Relaxed point defects in Ti3SnO8 (P2)

Each is one defect in a periodic cell, named by the atoms that it adds and removes. Nearby atoms may have rearranged, and its site needn't be the most stable one. Unless it was free, the lattice is the bulk crystal's, which may come from another functional.

One interstitial H atom (HO64Sn8Ti24, charge -1), loosely relaxed in r2SCAN:
97
Lattice="9.199 -5.5885 0.001 -9.199 -5.5885 -0.001 0.0857 -5.5885 -9.9403" pbc="T T T"
Ti -4.519 -11.186 -9.93
Ti 0.123 -11.241 -9.909
Ti -2.216 -8.349 -9.93
Ti 2.403 -8.329 -9.916
O 1.283 -15.587 -9.2
O 1.316 -10.016 -9.169
O 5.898 -10.029 -9.186
O -3.462 -12.83 -9.07
O 1.148 -12.825 -9.072
O 5.756 -12.819 -9.062
O -3.3 -10.022 -9.139
O 1.149 -7.233 -9.072
O -5.578 -11.585 -8.377
O 3.661 -11.582 -8.356
O -1.187 -14.28 -8.318
O -0.939 -11.587 -8.317
O -5.761 -8.686 -8.341
O -1.152 -8.704 -8.29
O 3.441 -8.7 -8.315
O -0.943 -5.98 -8.334
Sn -6.86 -10.287 -7.501
Sn 2.371 -10.305 -7.452
Sn 6.951 -10.279 -7.45
Ti -4.53 -7.504 -7.467
Ti 0.065 -7.494 -7.46
Ti -0.001 -13.087 -7.389
Sn -2.222 -10.291 -7.445
Ti 4.67 -7.476 -7.421
O 1.062 -11.579 -6.568
O -3.6 -11.505 -6.644
O -7.926 -8.692 -6.6
O -3.302 -8.68 -6.581
O 1.287 -8.702 -6.596
O 5.864 -8.687 -6.556
O -3.54 -5.987 -6.59
O 1.056 -5.975 -6.583
O 3.515 -7.204 -5.882
O -1.027 -12.835 -5.804
O -5.819 -9.947 -5.804
O -5.622 -7.222 -5.848
O -1.012 -7.224 -5.838
O -1.177 -10.014 -5.72
O 3.431 -10.011 -5.739
O -1.174 -4.414 -5.739
Ti 0.033 -11.219 -4.961
Ti -4.575 -11.067 -4.982
Ti -6.878 -8.328 -4.991
Ti -2.247 -8.31 -4.964
Ti 2.352 -8.319 -4.981
Ti -4.569 -5.641 -4.983
Ti 0.036 -5.589 -4.981
Ti 6.839 -8.367 -4.818
O 5.623 -6.989 -4.368
O 1.249 -10.022 -4.198
O -3.347 -9.93 -4.191
O -3.291 -4.53 -4.207
O 1.261 -4.422 -4.205
O 1.108 -12.824 -4.098
O -3.498 -7.235 -4.102
O 1.112 -7.234 -4.106
O -1.006 -11.615 -3.36
O -5.806 -8.7 -3.369
O -1.191 -8.699 -3.351
O 3.44 -8.698 -3.388
O -5.578 -5.999 -3.361
O -0.971 -6.013 -3.363
O 3.621 -5.958 -3.398
O -1.111 -3.187 -3.295
H 6.099 -8.359 -3.249
Ti 4.766 -7.5 -2.638
Sn -2.259 -10.288 -2.493
Sn 2.335 -10.289 -2.496
Ti -4.585 -7.515 -2.484
Ti 0.044 -7.507 -2.492
Sn 2.327 -4.717 -2.487
Ti 0.038 -1.932 -2.46
Sn -2.244 -4.764 -2.424
O 5.676 -6.03 -1.65
O -3.351 -8.712 -1.624
O 1.273 -8.69 -1.641
O -8.167 -5.982 -1.613
O -3.569 -6.028 -1.59
O 1.037 -6 -1.603
O 1.277 -3.119 -1.606
O -3.35 -3.214 -1.475
O -5.66 -7.245 -0.878
O -1.061 -7.247 -0.875
O 3.58 -7.24 -0.902
O -1.04 -1.655 -0.859
O -1.207 -10.005 -0.774
O -5.811 -4.424 -0.775
O 3.411 -4.432 -0.779
O -1.182 -4.456 -0.717
Ti -2.31 -8.326 0
Ti 2.333 -8.277 -0.027
Ti 4.602 -5.647 -0.03
Ti -0.003 -0.021 -0.008

One interstitial H atom (HO160Sn20Ti60, charge +1), relaxed in r2SCAN:
241
Lattice="-13.8413 0 4.9687 -9.1561 -11.177 -4.9711 9.1561 -11.177 4.9711" pbc="T T T"
O -8.107 -12.831 -4.107
O -8.095 -9.97 -4.143
O -10.201 -11.602 -3.374
Ti -9.183 -13.107 -2.465
Ti -4.582 -13.093 -2.475
Sn -11.473 -10.304 -2.479
Sn -6.867 -10.296 -2.456
Ti -4.579 -7.502 -2.486
O -3.572 -17.17 -1.608
O -7.947 -14.287 -1.618
O -3.352 -14.283 -1.619
O -17.396 -11.562 -1.6
O -12.779 -11.578 -1.604
O -8.19 -11.571 -1.617
O -3.588 -11.574 -1.61
O -12.527 -8.693 -1.632
O -7.944 -8.686 -1.617
O -3.355 -8.696 -1.621
O -3.585 -5.995 -1.607
O -5.65 -18.416 -0.867
O -14.868 -12.817 -0.867
O -10.262 -12.823 -0.867
O -5.667 -12.819 -0.866
O -10.261 -7.222 -0.86
O -5.664 -7.23 -0.868
O -10.41 -15.593 -0.765
O -5.807 -15.598 -0.771
O -15.015 -10.007 -0.767
O -10.411 -10.009 -0.765
O -5.807 -10.001 -0.75
O -5.812 -4.419 -0.763
Ti -2.302 -19.519 -0.006
Ti -9.196 -16.776 -0.003
Ti -4.596 -16.781 -0.007
Ti -16.109 -13.908 0.007
Ti -11.507 -13.914 0.004
Ti -6.894 -13.917 0.008
Ti -2.296 -13.916 0.004
Ti -18.409 -11.192 0.008
Ti -13.802 -11.191 0.003
Ti -9.199 -11.192 0.004
Ti -4.594 -11.194 0.01
Ti -0.002 -11.189 0.001
Ti -16.098 -8.324 -0.001
Ti -11.503 -8.331 0.007
Ti -6.901 -8.321 0.011
Ti -2.302 -8.328 0.003
Ti -9.201 -5.589 0.031
Ti -4.615 -5.619 0
Ti -0.002 -5.611 0.004
Ti -2.356 -2.798 0.018
O -3.376 -21.189 0.774
O -12.586 -15.596 0.77
O -7.98 -15.597 0.769
O -3.385 -15.599 0.766
O 1.21 -15.6 0.773
O -17.199 -10.008 0.77
O -12.587 -10.005 0.767
O -7.987 -10.005 0.769
O -3.385 -10.009 0.774
O 1.213 -10.007 0.77
O -7.986 -4.409 0.78
O -3.388 -4.424 0.773
O 1.211 -4.424 0.77
O -8.129 -18.409 0.865
O -3.514 -18.425 0.872
O 1.066 -18.412 0.879
O -17.354 -12.811 0.871
O -12.743 -12.82 0.869
O -8.138 -12.821 0.866
O -3.538 -12.822 0.868
O 1.062 -12.821 0.869
O -12.738 -7.238 0.867
O -8.142 -7.225 0.872
O -3.543 -7.235 0.871
O 1.059 -7.235 0.871
O -3.546 -1.659 0.867
H 0.246 -20.636 1.138
O -5.846 -19.876 1.623
O -1.151 -19.926 1.602
O -14.82 -17.167 1.611
O -10.216 -17.165 1.603
O -5.612 -17.173 1.601
O -1.026 -17.169 1.614
O -19.653 -14.285 1.62
O -15.057 -14.28 1.622
O -10.452 -14.283 1.62
O -5.846 -14.286 1.622
O -1.249 -14.285 1.623
O -19.455 -11.578 1.604
O -14.827 -11.577 1.605
O -10.224 -11.577 1.604
O -5.622 -11.58 1.609
O -1.021 -11.577 1.609
O -19.669 -8.705 1.615
O -15.055 -8.698 1.618
O -10.449 -8.694 1.621
O -5.854 -8.692 1.627
O -1.251 -8.696 1.623
O -14.824 -5.997 1.6
O -10.223 -5.986 1.612
O -5.625 -5.988 1.609
O -1.026 -5.994 1.61
O -10.449 -3.111 1.622
O -5.851 -3.105 1.625
O -1.255 -3.116 1.623
Sn -6.922 -21.479 2.488
Ti -13.82 -18.682 2.482
Ti -9.199 -18.676 2.461
Ti -4.618 -18.68 2.486
Ti -0.007 -18.602 2.537
Sn -16.119 -15.887 2.486
Sn -11.517 -15.89 2.483
Sn -6.912 -15.893 2.482
Sn -2.326 -15.885 2.483
Sn 2.291 -15.873 2.482
Ti -13.823 -13.089 2.487
Ti -9.222 -13.09 2.482
Ti -4.617 -13.089 2.489
Ti -0.015 -13.087 2.483
Sn -16.125 -10.299 2.484
Sn -11.522 -10.3 2.486
Sn -6.921 -10.301 2.484
Sn -2.317 -10.298 2.49
Sn 2.277 -10.3 2.486
Ti -13.823 -7.506 2.487
Ti -9.219 -7.506 2.493
Ti -4.617 -7.505 2.491
Ti -0.021 -7.504 2.489
Sn -16.122 -4.724 2.48
Sn -11.526 -4.715 2.49
Sn -6.918 -4.706 2.495
Sn -2.319 -4.719 2.497
Sn 2.278 -4.715 2.486
Ti -9.226 -1.911 2.487
Ti -4.628 -1.913 2.499
O -12.592 -14.286 3.347
O -7.99 -14.287 3.345
O 5.797 -14.299 3.349
O -12.591 -8.698 3.349
O -12.595 -3.113 3.344
O -12.59 -19.868 3.358
O -7.997 -19.875 3.351
O -12.814 -17.17 3.368
O -8.211 -17.167 3.363
O -3.618 -17.167 3.365
O 0.992 -17.146 3.379
O -3.387 -14.284 3.35
O 1.213 -14.28 3.355
O -12.821 -11.578 3.364
O -8.219 -11.579 3.362
O -3.618 -11.576 3.365
O 0.98 -11.576 3.37
O 5.582 -11.58 3.365
O -7.991 -8.696 3.35
O -3.389 -8.696 3.356
O 1.213 -8.696 3.353
O 5.819 -8.7 3.352
O -12.823 -5.994 3.365
O -8.22 -5.986 3.366
O -3.623 -5.99 3.368
O 0.981 -5.99 3.365
O -7.993 -3.099 3.355
O -3.393 -3.11 3.352
O -14.896 -18.428 4.108
O -10.292 -18.388 4.089
O -5.699 -18.416 4.097
O -14.904 -12.822 4.102
O -10.303 -12.82 4.099
O -5.702 -12.822 4.101
O -1.099 -12.822 4.104
O 3.498 -12.819 4.103
O -14.905 -7.24 4.1
O -10.303 -7.232 4.103
O -5.703 -7.23 4.105
O -1.102 -7.234 4.106
O -10.309 -1.647 4.104
O -15.052 -15.603 4.202
O -10.454 -15.592 4.199
O -5.853 -15.599 4.199
O -1.253 -15.596 4.201
O -15.059 -10.009 4.2
O -10.455 -10.006 4.2
O -5.855 -10.004 4.2
O -1.255 -10.006 4.208
O 3.35 -10.009 4.201
O -15.064 -4.438 4.199
O -10.458 -4.419 4.203
O -5.856 -4.414 4.21
O -10.522 -21.19 4.252
Ti -11.507 -19.454 4.947
Ti -13.974 -0.239 4.876
Ti -13.834 -16.786 4.966
Ti -9.236 -16.771 4.965
Ti -4.641 -16.781 4.97
Ti -11.545 -13.911 4.962
Ti -6.951 -13.913 4.956
Ti -2.319 -13.929 4.961
Ti 2.258 -13.905 4.976
Ti -9.245 -11.192 4.964
Ti -4.642 -11.183 4.964
Ti -0.042 -11.189 4.977
Ti 4.557 -11.193 4.972
Ti -11.543 -8.326 4.97
Ti -6.941 -8.323 4.969
Ti -2.337 -8.326 4.977
Ti 2.269 -8.332 4.969
Ti -9.241 -5.603 4.971
Ti -4.645 -5.603 4.975
Ti -11.535 -2.748 4.972
O -8.029 -15.594 5.738
O -3.429 -15.6 5.742
O -8.03 -10.007 5.733
O -3.431 -10.009 5.748
O 1.173 -10.006 5.742
O -8.032 -4.416 5.742
O -8.187 -18.412 5.837
O -8.178 -12.822 5.838
O -3.574 -12.83 5.824
O 1.017 -12.817 5.847
O -8.179 -7.232 5.838
O -3.58 -7.234 5.843
O -10.268 -17.168 6.569
O -10.491 -14.279 6.585
O -5.895 -14.301 6.58
O -10.264 -11.576 6.574
O -5.659 -11.588 6.571
O -1.072 -11.573 6.584
O 3.535 -11.577 6.577
O -10.492 -8.696 6.591
O -5.892 -8.701 6.591
O -1.291 -8.698 6.603
O -10.263 -5.992 6.577
Ti -4.641 -13.128 7.384
Sn -6.966 -10.305 7.441
Ti -9.265 -13.083 7.45
Sn -2.374 -10.298 7.468
Ti -9.262 -7.502 7.45
O -3.662 -11.604 8.332
O -5.769 -12.87 9.043
O -5.899 -10.061 9.172

One interstitial H atom (HO64Sn8Ti24, charge +1), loosely relaxed in HSE06:
97
Lattice="9.199 -5.5885 0.001 -9.199 -5.5885 -0.001 0.0857 -5.5885 -9.9403" pbc="T T T"
Ti -2.21 -13.905 -9.94
Ti -2.262 -8.372 -9.921
O -3.3 -10.012 -9.168
O 1.309 -10.014 -9.168
O 5.919 -10.006 -9.164
O 1.149 -15.547 -9.11
O -3.435 -12.825 -9.068
O 1.161 -12.817 -9.063
O -3.455 -7.25 -9.081
O 1.143 -7.245 -9.081
H 0.342 -15.042 -8.803
O -1.058 -14.33 -8.342
O -5.545 -11.566 -8.336
O -0.929 -11.574 -8.324
O 3.683 -11.568 -8.339
O -5.778 -8.691 -8.322
O -1.167 -8.694 -8.317
O 3.441 -8.678 -8.322
O -0.944 -6.01 -8.347
Sn 2.385 -10.285 -7.46
Sn 6.982 -10.304 -7.452
Ti 0.091 -13.008 -7.402
Sn -6.82 -10.292 -7.438
Sn -2.229 -10.296 -7.447
Ti -4.531 -7.492 -7.447
Ti 0.071 -7.515 -7.44
Ti 4.671 -7.499 -7.447
O -3.54 -11.565 -6.58
O 1.075 -11.55 -6.563
O -7.884 -8.677 -6.587
O -3.297 -8.682 -6.591
O 1.31 -8.684 -6.586
O 5.923 -8.682 -6.607
O -3.536 -5.981 -6.576
O 1.059 -5.974 -6.586
O -1.011 -12.816 -5.831
O -5.608 -7.237 -5.837
O -1.008 -7.238 -5.838
O 3.596 -7.239 -5.838
O -5.76 -10.003 -5.727
O -1.165 -10.004 -5.734
O 3.437 -10.008 -5.735
O -1.165 -4.426 -5.736
Ti -4.541 -11.179 -4.97
Ti -6.827 -8.329 -4.977
Ti -2.254 -8.303 -4.968
Ti 2.356 -8.312 -4.958
Ti 6.95 -8.33 -4.979
Ti -4.551 -5.585 -4.964
Ti 0.055 -5.591 -4.967
Ti 0.04 -11.149 -4.945
O -3.334 -10.008 -4.205
O 1.268 -10.003 -4.185
O -3.333 -4.42 -4.201
O 1.27 -4.426 -4.196
O 1.112 -12.827 -4.113
O -3.493 -7.231 -4.095
O 1.113 -7.236 -4.103
O 5.717 -7.24 -4.107
O -0.96 -11.571 -3.363
O -5.571 -5.975 -3.356
O -0.963 -5.986 -3.364
O 3.641 -5.984 -3.369
O -1.204 -3.108 -3.357
O -5.802 -8.685 -3.344
O -1.206 -8.687 -3.348
O 3.399 -8.685 -3.336
Ti 0.065 -1.95 -2.556
Sn -2.274 -10.29 -2.491
Sn 2.322 -10.292 -2.463
Ti -4.577 -7.495 -2.486
Ti 0.031 -7.504 -2.483
Ti 4.645 -7.495 -2.507
Sn -2.27 -4.721 -2.485
Sn 2.335 -4.719 -2.482
O -3.328 -8.677 -1.613
O 1.268 -8.676 -1.611
O -8.171 -6.008 -1.61
O -3.595 -5.969 -1.598
O 1.027 -5.985 -1.6
O 5.629 -5.979 -1.608
O -3.348 -3.109 -1.62
O 1.263 -3.105 -1.63
O -1.05 -7.253 -0.862
O -5.651 -7.234 -0.86
O 3.557 -7.211 -0.876
O -1.07 -1.686 -0.886
O -1.213 -10.061 -0.769
O -1.215 -4.444 -0.767
O 3.397 -4.417 -0.768
O -5.866 -4.425 -0.715
Ti -0.134 -0.225 -0.104
Ti 2.342 -8.257 -0.017
Ti -4.61 -5.601 -0.001
Ti 0.014 -5.596 0
Ti 4.617 -5.576 -0.004
Ti 2.308 -2.731 -0.002

One interstitial H atom (HO64Sn8Ti24, atomic moments summing to 0.9 μB), loosely relaxed in HSE06:
97
Lattice="9.199 -5.5885 0.001 -9.199 -5.5885 -0.001 0.0857 -5.5885 -9.9403" pbc="T T T"
Ti 4.705 -11.179 -9.937
Ti -2.284 -8.386 -9.9
O -3.303 -10.032 -9.154
O 1.307 -10.016 -9.165
O 5.923 -10.016 -9.17
O 1.161 -15.558 -9.11
O -3.43 -12.838 -9.07
O 1.16 -12.82 -9.07
O 5.73 -12.841 -9.071
O 1.136 -7.247 -9.095
H 0.355 -15.061 -8.803
O -1.066 -14.325 -8.343
O -5.547 -11.574 -8.342
O -0.932 -11.576 -8.335
O 3.677 -11.572 -8.335
O -5.777 -8.695 -8.319
O -1.172 -8.7 -8.305
O 3.449 -8.687 -8.316
O -0.931 -6.008 -8.321
Sn 2.384 -10.281 -7.46
Sn 6.983 -10.304 -7.455
Ti 0.09 -13.01 -7.406
Sn -6.812 -10.298 -7.435
Sn -2.226 -10.308 -7.436
Ti -4.544 -7.497 -7.429
Ti 0.05 -7.488 -7.449
Ti 4.694 -7.519 -7.439
O -3.537 -11.577 -6.58
O 1.07 -11.544 -6.583
O -7.892 -8.683 -6.607
O -3.296 -8.689 -6.588
O 1.312 -8.677 -6.591
O 5.915 -8.698 -6.616
O -3.532 -5.988 -6.581
O 1.07 -5.977 -6.573
O -1.013 -12.814 -5.844
O -5.606 -7.232 -5.847
O -1.008 -7.24 -5.836
O 3.597 -7.241 -5.839
O -5.751 -10.018 -5.734
O -1.161 -10.012 -5.729
O 3.433 -10.008 -5.737
O -1.159 -4.434 -5.746
Ti -6.868 -8.311 -4.966
Ti -2.254 -8.315 -4.968
Ti 2.344 -8.308 -4.98
Ti -4.555 -5.594 -4.977
Ti 0.059 -5.588 -4.96
Ti 4.649 -5.595 -4.968
Ti 0.056 -11.167 -4.935
Ti 6.986 -8.342 -4.945
O 1.136 -12.807 -4.193
O -3.337 -10.006 -4.207
O 1.271 -9.995 -4.192
O -3.35 -4.434 -4.215
O 1.271 -4.417 -4.195
O -3.488 -7.239 -4.101
O 1.113 -7.233 -4.104
O 5.708 -7.235 -4.102
O -0.967 -11.554 -3.364
O -5.562 -5.975 -3.36
O -0.963 -5.989 -3.366
O 3.634 -5.975 -3.368
O -1.255 -3.148 -3.404
O -5.798 -8.676 -3.336
O -1.202 -8.682 -3.348
O 3.403 -8.675 -3.348
Sn -2.281 -10.283 -2.495
Sn 2.355 -10.262 -2.478
Ti -4.576 -7.494 -2.493
Ti 0.032 -7.501 -2.484
Ti 4.659 -7.491 -2.518
Sn -2.276 -4.713 -2.495
Sn 2.339 -4.707 -2.476
Ti 0.063 -1.901 -2.474
O -3.327 -8.676 -1.614
O 1.275 -8.663 -1.614
O -3.59 -5.966 -1.6
O 1.025 -5.979 -1.603
O 5.626 -5.977 -1.609
O -8.124 -5.948 -1.591
O -3.37 -3.112 -1.618
O 1.305 -3.125 -1.587
O -1.049 -7.255 -0.865
O -5.639 -7.232 -0.858
O 3.552 -7.209 -0.873
O -1.212 -10.065 -0.772
O -1.218 -4.445 -0.769
O 3.411 -4.424 -0.759
O -1.14 -1.689 -0.827
O -5.847 -4.412 -0.714
Ti -0.116 -0.255 -0.139
Ti -2.289 -8.327 -0.003
Ti 2.346 -8.26 -0.016
Ti -4.613 -5.609 0
Ti 0.012 -5.593 -0.005
Ti 2.32 -2.739 -0.001

One interstitial H atom (HO64Sn8Ti24, charge -1), loosely relaxed in HSE06:
97
Lattice="9.199 -5.5885 0.001 -9.199 -5.5885 -0.001 0.0857 -5.5885 -9.9403" pbc="T T T"
Ti -4.517 -11.178 -9.932
Ti 0.124 -11.231 -9.911
Ti -2.219 -8.348 -9.934
Ti 2.405 -8.326 -9.919
O 1.284 -15.602 -9.195
O 1.321 -10.026 -9.169
O 5.903 -10.043 -9.186
O -3.461 -12.84 -9.076
O 1.148 -12.831 -9.077
O -3.294 -10.036 -9.139
O -3.445 -7.245 -9.063
O 1.147 -7.246 -9.075
O -5.566 -11.575 -8.375
O 3.674 -11.575 -8.352
O -1.192 -14.27 -8.314
O -0.928 -11.58 -8.315
O -5.765 -8.679 -8.334
O -1.158 -8.696 -8.289
O 3.434 -8.691 -8.318
O -0.936 -5.979 -8.332
Sn -6.863 -10.285 -7.495
Sn 2.372 -10.302 -7.452
Ti -4.53 -7.509 -7.466
Ti 0.067 -7.499 -7.458
Ti -0.001 -13.085 -7.383
Sn -2.221 -10.294 -7.442
Sn 6.948 -10.279 -7.448
Ti 4.672 -7.482 -7.426
O 1.057 -11.569 -6.568
O -3.608 -11.505 -6.645
O -7.921 -8.678 -6.598
O -3.297 -8.672 -6.582
O 1.292 -8.693 -6.599
O 5.862 -8.681 -6.562
O -3.55 -5.983 -6.588
O 1.047 -5.97 -6.585
O 3.522 -7.218 -5.884
O -1.022 -12.84 -5.803
O -5.822 -9.958 -5.798
O -5.616 -7.228 -5.842
O -1.01 -7.234 -5.834
O -1.181 -10.022 -5.719
O 3.429 -10.023 -5.738
O -1.176 -4.429 -5.742
Ti 0.033 -11.21 -4.964
Ti -4.57 -11.061 -4.981
Ti -6.876 -8.322 -4.991
Ti -2.249 -8.304 -4.965
Ti 2.351 -8.313 -4.984
Ti -4.567 -5.63 -4.978
Ti 0.037 -5.579 -4.983
Ti 6.83 -8.362 -4.832
O 5.619 -6.997 -4.368
O 1.254 -10.033 -4.195
O -3.34 -9.939 -4.192
O -3.292 -4.531 -4.203
O 1.262 -4.428 -4.203
O -8.093 -7.245 -4.1
O -3.5 -7.244 -4.103
O 1.11 -7.244 -4.109
O -0.998 -11.605 -3.363
O -5.812 -8.691 -3.366
O 3.433 -8.69 -3.394
O -5.569 -5.99 -3.359
O -0.959 -6.002 -3.362
O 3.63 -5.945 -3.404
O -1.197 -8.689 -3.349
H 6.088 -8.384 -3.255
O -1.132 -3.165 -3.297
Ti 4.762 -7.503 -2.642
Sn -2.259 -10.286 -2.49
Sn 2.337 -10.284 -2.491
Ti -4.588 -7.518 -2.483
Ti 0.044 -7.506 -2.491
Sn 2.329 -4.718 -2.485
Ti 0.034 -1.933 -2.459
Sn -2.243 -4.762 -2.424
O 5.665 -6.026 -1.656
O -3.347 -8.701 -1.626
O 1.278 -8.679 -1.642
O -8.177 -5.976 -1.614
O -3.578 -6.021 -1.595
O 1.03 -5.994 -1.604
O 1.279 -3.109 -1.61
O -3.339 -3.204 -1.479
O -5.658 -7.255 -0.875
O -1.058 -7.258 -0.87
O 3.578 -7.249 -0.889
O -1.04 -1.666 -0.858
O -1.209 -10.017 -0.773
O -5.812 -4.435 -0.773
O 3.409 -4.446 -0.777
O -1.183 -4.469 -0.72
Ti -2.31 -8.324 -0.001
Ti 2.336 -8.273 -0.025
Ti 4.603 -5.643 -0.03
Ti -0.005 -0.014 -0.007
